Relaxed structures: I4/mcm W5Si3(100) on F-43m SiC(100)

2 cells of W5Si3(100) on 10 of SiC(100), with [001] along [02-1]; the film is strained by +1.4% and −1.2% in the plane and +0.1% along its normal. The learned potential PET-MAD placed the film on the substrate, for up to three pairs of terminations. DFT then relaxed up to 6 Å on each side of the interface, with the rest of the substrate held and the rest of the film rigid, and the same atoms of each slab alone.

The interface (90 C, 126 Si and 60 W atoms), relaxed in r2SCAN+rVV10:
276
Lattice="-3.0762 9.2285 0 -9.2285 -3.0762 0 0 0 48" pbc="T T F"
Si -7.7 -1.528 6.509
Si -4.624 1.548 6.509
Si -7.7 4.625 6.509
Si -1.548 4.625 6.509
Si -4.624 7.701 6.509
C -7.69 -2.406 8.149
C -4.614 0.67 8.149
C -7.69 3.746 8.149
C -1.538 3.746 8.149
C -4.614 6.822 8.149
C -7.691 -0.663 8.152
C -10.767 2.413 8.152
C -4.614 2.413 8.152
C -7.691 5.489 8.152
C -4.614 8.565 8.152
Si -9.229 -3.072 9.089
Si -9.23 0.002 9.089
Si -6.152 0.005 9.089
Si -3.078 0.002 9.089
Si -9.229 3.081 9.089
Si -6.154 3.078 9.089
Si -3.076 3.081 9.089
Si -9.23 6.155 9.089
Si -6.152 6.157 9.089
Si -3.078 6.155 9.089
C -9.31 -1.535 10.195
C -6.07 -1.535 10.193
C -9.147 1.541 10.193
C -6.234 1.541 10.195
C -2.994 1.541 10.193
C -9.31 4.617 10.195
C -6.07 4.617 10.193
C -3.158 4.617 10.195
C -6.234 7.693 10.195
C -2.994 7.693 10.193
Si -7.691 -1.536 11.256
Si -4.615 -1.536 11.326
Si -7.691 1.54 11.326
Si -4.615 1.541 11.256
Si -1.538 1.54 11.326
Si -10.767 4.616 11.326
Si -7.691 4.617 11.256
Si -4.615 4.616 11.326
Si -1.539 4.617 11.256
Si -4.615 7.693 11.256
C -7.691 -0.013 12.376
C -4.615 0.017 12.375
C -1.538 -0.013 12.376
C -10.767 3.063 12.376
C -7.691 3.093 12.375
C -4.615 3.063 12.376
C -1.538 3.093 12.375
C -7.691 6.139 12.376
C -10.767 6.169 12.375
C -4.615 6.169 12.375
Si -9.229 0 13.461
Si -6.152 0 13.461
Si -3.076 0 13.461
Si 0 0 13.461
Si -9.229 3.076 13.461
Si -6.152 3.076 13.461
Si -3.076 3.076 13.461
Si -9.229 6.152 13.461
Si -6.152 6.152 13.461
Si -3.076 6.152 13.461
C -9.229 -1.538 14.549
C -6.152 -1.538 14.549
C -9.229 1.538 14.549
C -6.152 1.538 14.549
C -3.076 1.538 14.549
C -9.229 4.614 14.549
C -6.152 4.614 14.549
C -3.076 4.614 14.549
C -6.152 7.69 14.549
C -3.076 7.69 14.549
Si -7.69 -1.538 15.637
Si -4.614 -1.538 15.637
Si -7.69 1.538 15.637
Si -4.614 1.538 15.637
Si -1.538 1.538 15.637
Si -10.767 4.614 15.637
Si -7.69 4.614 15.637
Si -4.614 4.614 15.637
Si -1.538 4.614 15.637
Si -4.614 7.69 15.637
C -7.69 0 16.724
C -4.614 0 16.724
C -1.538 0 16.724
C -10.767 3.076 16.724
C -7.69 3.076 16.724
C -4.614 3.076 16.724
C -1.538 3.076 16.724
C -10.767 6.152 16.724
C -7.69 6.152 16.724
C -4.614 6.152 16.724
Si -9.229 0 17.812
Si -6.152 0 17.812
Si -3.076 0 17.812
Si 0 0 17.812
Si -9.229 3.076 17.812
Si -6.152 3.076 17.812
Si -3.076 3.076 17.812
Si -9.229 6.152 17.812
Si -6.152 6.152 17.812
Si -3.076 6.152 17.812
C -9.229 -1.538 18.899
C -6.152 -1.538 18.899
C -9.229 1.538 18.899
C -6.152 1.538 18.899
C -3.076 1.538 18.899
C -9.229 4.614 18.899
C -6.152 4.614 18.899
C -3.076 4.614 18.899
C -6.152 7.69 18.899
C -3.076 7.69 18.899
Si -7.69 -1.538 19.987
Si -4.614 -1.538 19.987
Si -7.69 1.538 19.987
Si -4.614 1.538 19.987
Si -1.538 1.538 19.987
Si -10.767 4.614 19.987
Si -7.69 4.614 19.987
Si -4.614 4.614 19.987
Si -1.538 4.614 19.987
Si -4.614 7.69 19.987
C -7.683 0.005 21.079
C -4.609 0.001 21.1
C -1.552 -0.017 21.066
C -10.788 3.085 21.056
C -7.681 3.085 21.071
C -4.617 3.07 21.092
C -1.55 3.077 21.064
C -10.764 6.147 21.061
C -4.608 6.146 21.089
C -7.694 6.159 21.081
Si -9.242 0.012 22.133
Si -9.248 3.122 22.107
Si -3.085 9.187 22.122
Si -6.151 0.013 22.195
Si -3.063 -0.019 22.198
Si -6.154 3.056 22.193
Si -3.071 3.059 22.173
Si -6.154 6.146 22.167
Si -3.066 6.143 22.185
Si -9.242 6.185 22.166
C -9.243 -1.598 23.135
C -9.265 1.622 23.151
C -9.266 4.64 23.215
C -6.155 -1.511 23.291
C -6.163 1.525 23.33
C -3.055 1.539 23.286
C -6.162 4.617 23.265
C -3.052 4.583 23.282
C -6.138 7.643 23.294
C -3.07 7.687 23.287
Si -7.777 -1.496 24.273
Si -1.467 1.537 24.302
Si -7.817 1.582 24.318
Si -7.75 4.621 24.281
Si -4.607 4.571 24.323
Si -4.564 1.485 24.445
Si -10.713 1.587 24.357
Si -10.747 4.659 24.385
Si -4.595 7.607 24.396
Si -7.68 7.675 24.42
C -10.067 0.014 25.211
C -8.389 0.035 25.18
C -1.556 -0.033 25.43
C -7.866 3.122 25.418
C -4.614 3.072 25.421
C -7.758 6.077 25.417
C -10.775 6.254 25.446
C -4.514 -0.042 25.485
C -10.81 3.14 25.451
C -4.488 6.058 25.542
Si -6.213 2.683 26.22
Si -3.069 -0.381 26.54
Si -9.196 6.687 26.468
W -9.32 -2.755 26.723
Si -9.14 -0.252 26.849
Si -2.97 6.457 26.78
W -4.76 4.573 27.024
W -9.481 2.804 27.059
W -7.616 4.72 27.095
Si -6.033 6.794 27.894
Si -2.398 4.234 28.014
Si -10.299 4.959 28.007
Si -7.095 2.35 28.215
W -3.634 8.197 28.79
W -8.491 6.73 28.883
W -9.057 0.913 29.012
W -4.409 2.471 28.968
Si -2.563 0.68 29.231
Si -9.487 -1.598 29.395
Si -7.18 -0.773 29.42
Si -4.87 -0.027 29.426
W -4.137 5.496 29.54
W -6.379 4.573 29.606
W -11.016 3.091 29.679
W -8.686 3.816 29.725
W -2.131 3.148 30.292
W -10.717 6.01 30.347
W -6.091 7.566 30.342
W -6.663 1.613 30.453
Si -4.667 3.478 31.221
Si -8.015 5.806 31.228
Si -3.48 7.324 31.245
Si -9.383 1.877 31.284
W -5.793 -1.08 31.731
W -8.56 -0.494 31.722
W -1.189 0.446 31.657
W -3.937 1.048 31.725
W -2.72 5.03 32.238
W -7.293 3.5 32.26
W -10.093 4.165 32.265
W -5.494 5.7 32.255
Si -6.539 1.128 32.84
Si -1.924 2.67 32.771
Si -10.897 6.512 32.792
Si -6.27 8.05 32.789
W -9.171 1.375 33.673
W -4.556 2.913 33.673
W -8.246 6.27 33.676
W -3.632 7.808 33.676
W -9.477 -1.557 34.396
W -7.169 -0.793 34.396
W -4.863 -0.019 34.396
W -2.555 0.745 34.396
Si -11.013 3.052 34.395
Si -8.706 3.821 34.396
Si -6.399 4.59 34.395
Si -4.092 5.359 34.396
W -6.863 2.143 35.119
W -2.248 3.681 35.119
W -10.553 5.5 35.116
W -5.938 7.038 35.116
Si -8.835 0.376 36.013
Si -4.221 1.914 36.013
Si -8.579 7.27 36.011
Si -3.964 8.808 36.011
W -9.623 2.724 36.525
W -5.009 4.262 36.525
W -7.792 4.921 36.523
W -3.177 6.459 36.523
W -8.111 -1.817 37.106
W -3.497 -0.279 37.106
W -6.229 0.233 37.109
W -1.615 1.771 37.109
Si -7.025 2.632 37.521
Si -2.411 4.17 37.521
Si -10.388 5.016 37.518
Si -5.774 6.554 37.518
W -9.006 0.868 38.481
W -4.391 2.406 38.481
W -8.415 6.779 38.481
W -3.801 8.317 38.481
W -11.014 3.056 39.114
W -8.707 3.823 39.111
W -6.4 4.594 39.114
W -4.093 5.361 39.111
Si -9.476 -1.561 39.463
Si -7.169 -0.791 39.465
Si -4.862 -0.023 39.463
Si -2.555 0.747 39.465
W -6.725 1.724 39.833
W -2.111 3.263 39.833
W -10.687 5.925 39.834
W -6.073 7.463 39.834
Si -9.288 1.725 40.869
Si -4.673 3.263 40.869
Si -8.123 5.925 40.862
Si -3.509 7.463 40.862
W -7.359 3.604 41.496
W -10.068 4.044 41.499
W -2.744 5.142 41.496
W -5.454 5.582 41.499

The strained slab of I4/mcm W5Si3(100) alone (36 Si and 60 W atoms), relaxed in r2SCAN+rVV10:
96
Lattice="-3.0762 9.2285 0 -9.2285 -3.0762 0 0 0 28" pbc="T T F"
W -3.358 0.154 6.93
W -2.8 2.903 6.93
W -4.896 4.768 6.93
W -4.338 7.518 6.93
Si -0.993 0.942 7.433
Si -5.165 2.114 7.432
Si -2.531 5.556 7.433
Si -6.704 6.728 7.432
W -5.203 -0.462 8.578
W -10.185 0.441 8.579
W -6.741 4.152 8.578
W -11.723 5.056 8.579
Si -7.694 -0.01 8.95
Si -8.463 2.297 8.949
Si -9.232 4.604 8.949
Si -10.001 6.911 8.949
W -3.079 1.528 9.245
W -3.848 3.835 9.246
W -4.618 6.142 9.245
W -5.386 8.449 9.246
W -9.374 -1.851 9.913
W -6.014 1.831 9.912
W -10.912 2.763 9.913
W -7.552 6.446 9.912
Si -4.263 -0.148 10.859
Si -1.897 3.204 10.86
Si -5.801 4.466 10.859
Si -3.435 7.818 10.86
W -6.665 -0.949 11.309
W -8.723 0.929 11.311
W -8.203 3.665 11.309
W -10.261 5.543 11.311
W -1.973 0.615 11.857
W -4.187 2.44 11.857
W -3.511 5.23 11.857
W -5.725 7.054 11.857
Si -8.856 -1.676 12.389
Si -6.533 1.659 12.389
Si -10.394 2.938 12.389
Si -8.071 6.274 12.389
W -4.759 -0.317 13.278
W -1.402 3.373 13.281
W -6.297 4.298 13.278
W -2.94 7.988 13.281
W -7.691 -0.01 14.001
Si -3.082 1.526 14
W -8.465 2.296 14.001
Si -3.85 3.833 14.001
W -9.229 4.604 14.001
Si -4.62 6.141 14
W -10.003 6.91 14.001
Si -5.388 8.448 14.001
W -0.633 1.065 14.72
W -5.529 1.99 14.723
W -2.171 5.68 14.72
W -7.067 6.604 14.723
Si -5.757 -0.652 15.618
Si -9.63 0.63 15.616
Si -7.295 3.963 15.618
Si -11.168 5.244 15.616
W -3.409 0.136 16.13
W -2.751 2.919 16.128
W -4.947 4.75 16.13
W -4.289 7.533 16.128
W -7.951 -1.376 16.711
W -7.438 1.357 16.714
W -9.489 3.238 16.711
W -8.976 5.971 16.714
Si -1.117 0.901 17.123
Si -5.04 2.152 17.125
Si -2.655 5.515 17.123
Si -6.578 6.767 17.125
W -5.265 -0.482 18.086
W -10.121 0.466 18.086
W -6.804 4.133 18.086
W -11.659 5.08 18.086
W -3.077 1.527 18.718
W -3.849 3.834 18.716
W -4.615 6.141 18.718
W -5.387 8.448 18.716
Si -7.694 -0.011 19.068
Si -8.462 2.296 19.07
Si -9.232 4.603 19.068
Si -10 6.91 19.07
W -9.437 -1.876 19.439
W -5.947 1.852 19.438
W -10.975 2.738 19.439
W -7.485 6.466 19.438
Si -4.408 -0.2 20.474
Si -1.747 3.25 20.467
Si -5.946 4.415 20.474
Si -3.285 7.865 20.467
W -2.09 0.581 21.104
W -4.067 2.486 21.101
W -3.628 5.195 21.104
W -5.605 7.1 21.101
